Relaxed crystal structures

ScCrOS2 (Pnma), relaxed in r2SCAN:
{"group": "Pnma", "cell": {"a": 8.524, "b": 3.415, "c": 10.656}, "sites": [["Sc", "4c", -0.0023, 0.25, 0.1291], ["Cr", "4c", 0.173, 0.25, 0.4906], ["O", "4c", 0.3975, 0.25, 0.5582], ["S", "4c", 0.2423, 0.25, 0.844], ["S", "4c", 0.4306, 0.25, 0.1213]]}

ScCrOSe2 (Pnma), relaxed in r2SCAN:
{"group": "Pnma", "cell": {"a": 8.731, "b": 3.578, "c": 11.115}, "sites": [["Sc", "4c", 0.0052, 0.25, 0.12], ["Cr", "4c", 0.1797, 0.25, 0.491], ["O", "4c", 0.4023, 0.25, 0.5542], ["Se", "4c", 0.24, 0.25, 0.8414], ["Se", "4c", 0.429, 0.25, 0.1223]]}

ScCrOTe2 (P-1), relaxed in r2SCAN:
{"group": "P-1", "cell": {"a": 3.798, "b": 8.71, "c": 13.594, "alpha": 103.21, "beta": 93.86, "gamma": 91.21}, "sites": [["Sc", "2i", 0.2202, 0.4282, 0.4071], ["Sc", "2i", 0.2692, 0.9874, 0.0927], ["Cr", "2i", 0.2432, 0.8039, 0.4814], ["Cr", "2i", 0.2738, 0.3201, 0.0355], ["O", "2i", 0.2484, 0.0882, 0.9702], ["O", "2i", 0.2632, 0.6103, 0.5368], ["Te", "2i", 0.1774, 0.7382, 0.8206], ["Te", "2i", 0.226, 0.0549, 0.3826], ["Te", "2i", 0.2563, 0.6442, 0.1006], ["Te", "2i", 0.2971, 0.3316, 0.6574]]}
